Relaxed structures from a DFT study of GeH4 adsorbed on bare amorphous InGaZnO4

They can include metastable forms and reference structures, such as a clean host or a free molecule. Learned potentials proposed many of the starting structures, and made any amorphous part.

A slab (Ga12GeH10In12O51Zn12), relaxed in r2SCAN+rVV10 with the first 49 atoms held:
98
Lattice="10.829 0 0 0.3179 10.7511 0 0 0 28" pbc="T T F"
H 6.159 1.301 5.038
H 9.985 6.903 5
O 6.706 1.677 5.732
H 1.831 8.44 5.737
O 10.09 6.826 5.95
H 6.772 5.285 6.134
O 8.868 9.608 6.05
O 2.513 8.651 6.381
H 3.297 10.146 6.561
Zn 3.717 7.121 6.902
Zn 6.086 3.032 7.03
O 6.423 4.947 6.963
O 2.601 5.678 7.016
In 7.698 0.346 7.124
Zn 0.766 6.134 7.088
Ga 9.493 8.29 7.071
O 3.888 10.652 7.162
O 5.386 7.717 7.442
O 4.489 2.702 8.114
O 0.259 7.92 8.051
O 1.716 3.176 8.243
Zn 1.709 9.127 8.236
Ga 4.83 9.322 8.173
O 7.258 2.042 8.269
In 2.622 1.39 8.402
H 9.552 5.044 8.396
O 10.501 5.272 8.447
O 8.415 7.617 8.45
O 6.345 10.305 8.376
In 3.377 4.463 8.578
In 6.727 6.307 8.645
O 9.246 10.389 8.787
O 0.994 0.127 8.881
O 3.435 8.629 9.243
In 5.629 1.426 9.6
O 8.09 4.944 9.619
O 4.987 5.459 9.582
Ga 10.218 0.599 9.681
O 9.913 2.411 9.734
Zn 8.079 2.971 9.749
In 10.23 7.105 9.838
In 7.68 9.351 9.783
In 0.573 3.853 9.89
O 3.678 0.929 10.12
O 2.184 5.177 10.183
Zn 4.381 7.154 10.381
O 6.287 7.765 10.385
O 6.467 2.804 10.964
Zn 2.419 8.977 10.968
O 6.562 0.067 11.003
O 0.611 8.413 10.988
O 10.433 5.526 11.191
O 8.831 8.293 11.181
Zn 5.693 4.552 11.287
O 1.504 2.466 11.415
Ga 8.696 5.003 11.419
O 9.988 0.286 11.525
Ga 2.926 1.266 11.798
O 3.235 7.313 11.918
Ga 7.116 7.511 12.118
Ga 10.209 9.251 12.077
In 2.37 5.393 12.225
O 7.149 5.659 12.159
O 9.028 3.421 12.299
O 2.874 10.258 12.291
In 10.653 2.026 12.622
O 4.259 4.565 12.6
In 6.405 1.167 12.679
O 4.357 1.681 12.897
O 5.788 8.384 13.245
Zn 3.896 8.483 13.352
O 8.354 7.809 13.553
Ga 4.704 3.285 13.847
O 1.22 4.726 13.822
O 6.544 2.89 13.933
O 10.682 9.584 13.858
O 1.379 1.5 14.003
Ga 8.282 3.387 14.023
Zn 1.877 10.405 14.001
O 7.482 10.621 14.216
O 9.387 1.939 14.366
Ga 7.043 8.875 14.526
Zn 9.03 0.093 14.602
O 2.512 8.731 14.666
O 8.857 4.941 14.847
Zn 0.817 8.043 14.802
Ga 8.592 6.802 15.098
In 1.96 3.084 15.205
Ga 10.749 5.038 15.171
O 3.908 3.329 15.434
O 10.447 6.844 15.489
O 7.421 7.862 15.997
O 0.486 3.83 16.351
H 9.553 10.487 16.41
H 0.56 0.887 16.743
Ge 10.002 0.752 17.346
H 9.215 2.034 17.384
H 10.048 0.002 18.665

A slab (Ga12GeH10In12O51Zn12), relaxed in r2SCAN+rVV10 with the first 49 atoms held:
98
Lattice="10.829 0 0 0.3179 10.7511 0 0 0 28" pbc="T T F"
H 6.159 1.301 5.038
H 9.985 6.903 5
O 6.706 1.677 5.732
H 1.831 8.44 5.737
O 10.09 6.826 5.95
H 6.772 5.285 6.134
O 8.868 9.608 6.05
O 2.513 8.651 6.381
H 3.297 10.146 6.561
Zn 3.717 7.121 6.902
Zn 6.086 3.032 7.03
O 6.423 4.947 6.963
O 2.601 5.678 7.016
In 7.698 0.346 7.124
Zn 0.766 6.134 7.088
Ga 9.493 8.29 7.071
O 3.888 10.652 7.162
O 5.386 7.717 7.442
O 4.489 2.702 8.114
O 0.259 7.92 8.051
O 1.716 3.176 8.243
Zn 1.709 9.127 8.236
Ga 4.83 9.322 8.173
O 7.258 2.042 8.269
In 2.622 1.39 8.402
H 9.552 5.044 8.396
O 10.501 5.272 8.447
O 8.415 7.617 8.45
O 6.345 10.305 8.376
In 3.377 4.463 8.578
In 6.727 6.307 8.645
O 9.246 10.389 8.787
O 0.994 0.127 8.881
O 3.435 8.629 9.243
In 5.629 1.426 9.6
O 8.09 4.944 9.619
O 4.987 5.459 9.582
Ga 10.218 0.599 9.681
O 9.913 2.411 9.734
Zn 8.079 2.971 9.749
In 10.23 7.105 9.838
In 7.68 9.351 9.783
In 0.573 3.853 9.89
O 3.678 0.929 10.12
O 2.184 5.177 10.183
Zn 4.381 7.154 10.381
O 6.287 7.765 10.385
O 6.467 2.804 10.964
Zn 2.419 8.977 10.968
O 6.56 0.066 11.004
O 0.611 8.414 10.985
O 10.434 5.527 11.191
O 8.831 8.293 11.18
Zn 5.692 4.553 11.288
O 1.503 2.47 11.431
Ga 8.698 5.002 11.419
O 9.987 0.287 11.524
Ga 2.926 1.267 11.794
O 3.231 7.311 11.915
Ga 7.117 7.511 12.118
Ga 10.21 9.251 12.076
In 2.365 5.392 12.225
O 7.15 5.658 12.159
O 9.028 3.421 12.298
O 2.865 10.264 12.288
In 10.65 2.022 12.632
O 4.257 4.569 12.599
In 6.402 1.169 12.679
O 4.353 1.683 12.898
O 5.786 8.379 13.244
Zn 3.896 8.465 13.357
O 8.351 7.812 13.553
Ga 4.701 3.289 13.847
O 1.218 4.728 13.825
O 6.539 2.893 13.93
O 10.677 9.585 13.856
O 1.349 1.491 14.041
Ga 8.277 3.39 14.022
Zn 1.883 10.402 14.003
O 7.473 10.62 14.216
O 9.37 1.936 14.363
Ga 7.037 8.874 14.526
Zn 9.021 0.096 14.598
O 2.516 8.724 14.662
O 8.855 4.945 14.843
Zn 0.813 8.052 14.811
Ga 8.591 6.804 15.097
In 1.959 3.088 15.207
Ga 10.746 5.04 15.174
O 3.906 3.333 15.434
O 10.444 6.847 15.494
O 7.421 7.865 15.998
O 0.486 3.834 16.355
H 9.444 10.458 16.415
H 1.032 10.176 16.745
H 10.473 1.667 17.213
Ge 10.331 0.163 17.314
H 10.293 10.375 18.684

A slab (Ga12GeH10In12O51Zn12), relaxed in r2SCAN+rVV10 with the first 49 atoms held:
98
Lattice="10.829 0 0 0.3179 10.7511 0 0 0 28" pbc="T T F"
H 6.159 1.301 5.038
H 9.985 6.903 5
O 6.706 1.677 5.732
H 1.831 8.44 5.737
O 10.09 6.826 5.95
H 6.772 5.285 6.134
O 8.868 9.608 6.05
O 2.513 8.651 6.381
H 3.297 10.146 6.561
Zn 3.717 7.121 6.902
Zn 6.086 3.032 7.03
O 6.423 4.947 6.963
O 2.601 5.678 7.016
In 7.698 0.346 7.124
Zn 0.766 6.134 7.088
Ga 9.493 8.29 7.071
O 3.888 10.652 7.162
O 5.386 7.717 7.442
O 4.489 2.702 8.114
O 0.259 7.92 8.051
O 1.716 3.176 8.243
Zn 1.709 9.127 8.236
Ga 4.83 9.322 8.173
O 7.258 2.042 8.269
In 2.622 1.39 8.402
H 9.552 5.044 8.396
O 10.501 5.272 8.447
O 8.415 7.617 8.45
O 6.345 10.305 8.376
In 3.377 4.463 8.578
In 6.727 6.307 8.645
O 9.246 10.389 8.787
O 0.994 0.127 8.881
O 3.435 8.629 9.243
In 5.629 1.426 9.6
O 8.09 4.944 9.619
O 4.987 5.459 9.582
Ga 10.218 0.599 9.681
O 9.913 2.411 9.734
Zn 8.079 2.971 9.749
In 10.23 7.105 9.838
In 7.68 9.351 9.783
In 0.573 3.853 9.89
O 3.678 0.929 10.12
O 2.184 5.177 10.183
Zn 4.381 7.154 10.381
O 6.287 7.765 10.385
O 6.467 2.804 10.964
Zn 2.419 8.977 10.968
O 6.561 0.067 11.002
O 0.611 8.414 10.986
O 10.434 5.527 11.191
O 8.832 8.293 11.18
Zn 5.692 4.552 11.288
O 1.504 2.468 11.43
Ga 8.697 5.004 11.418
O 9.988 0.287 11.526
Ga 2.927 1.266 11.795
O 3.233 7.311 11.917
Ga 7.116 7.511 12.118
Ga 10.209 9.252 12.076
In 2.366 5.391 12.226
O 7.148 5.658 12.159
O 9.026 3.422 12.296
O 2.868 10.262 12.289
In 10.65 2.025 12.632
O 4.256 4.566 12.6
In 6.407 1.169 12.679
O 4.355 1.68 12.898
O 5.788 8.383 13.245
Zn 3.897 8.473 13.354
O 8.353 7.81 13.55
Ga 4.698 3.285 13.847
O 1.216 4.72 13.82
O 6.537 2.893 13.933
O 10.684 9.581 13.856
O 1.351 1.491 14.039
Ga 8.274 3.394 14.018
Zn 1.881 10.401 14.002
O 7.488 10.623 14.209
O 9.37 1.943 14.363
Ga 7.045 8.88 14.522
Zn 9.042 0.092 14.609
O 2.515 8.726 14.664
O 8.852 4.946 14.845
Zn 0.82 8.04 14.8
Ga 8.593 6.808 15.097
In 1.956 3.083 15.214
Ga 10.745 5.037 15.168
O 3.905 3.327 15.435
O 10.447 6.844 15.486
O 7.426 7.873 15.996
O 0.487 3.842 16.358
H 9.664 10.496 16.386
H 7.734 1.5 17.055
Ge 9.067 0.893 17.444
H 10.221 1.867 17.353
H 8.983 0.109 18.741
